Relaxed surfaces of ZrAl2 (Fd-3m)

Miller indices refer to the conventional cell with roughly a = 7.5 Å. A slab's termination, or an adsorbate's site, needn't be the most stable one. Unless it was free, the lattice is the bulk crystal's, which may come from another functional.

A (210) slab (28 Al and 14 Zr atoms), relaxed in r2SCAN with the first 16 atoms held:
42
Lattice="7.5017 0 0 -3.7508 8.3871 0 0 0 26.742" pbc="T T F"
Zr 2.813 6.29 11.274
Al 5.626 0.839 11.694
Al 0 5.032 11.694
Zr 4.689 3.774 12.113
Al 0 2.516 12.532
Al -1.875 6.71 12.532
Zr 2.813 1.258 12.952
Al 0 0 13.371
Al 1.875 4.194 13.371
Zr 0.938 7.129 13.79
Al 5.626 1.677 14.21
Al 3.751 5.871 14.21
Zr -0.938 4.613 14.629
Al 3.751 3.355 15.048
Al -1.875 7.548 15.048
Zr 0.938 2.097 15.468
Al -1.571 5.154 7.554
Zr -0.91 7.948 8.096
Al 3.862 6.812 8.329
Al 1.547 2.482 8.372
Zr 0.961 5.473 8.845
Al 3.731 4.208 9.002
Al 1.917 8.345 9.053
Zr -1.007 2.986 9.63
Al 3.736 1.705 9.958
Al -1.9 5.863 10.039
Zr 0.952 0.443 10.413
Al 1.888 3.38 10.83
Al 0.025 7.555 10.841
Al 3.742 0.827 15.894
Al 1.878 5.016 15.897
Zr 2.766 7.955 16.242
Al 0.026 6.684 16.759
Al 5.553 2.561 16.88
Zr 4.689 5.493 17.096
Al 0.037 4.132 17.59
Al 1.893 0.017 17.682
Zr 2.707 2.891 17.842
Al -0.041 1.62 18.386
Al 2.028 5.766 18.443
Zr 4.769 0.327 18.633
Al 3.626 7.53 19.142
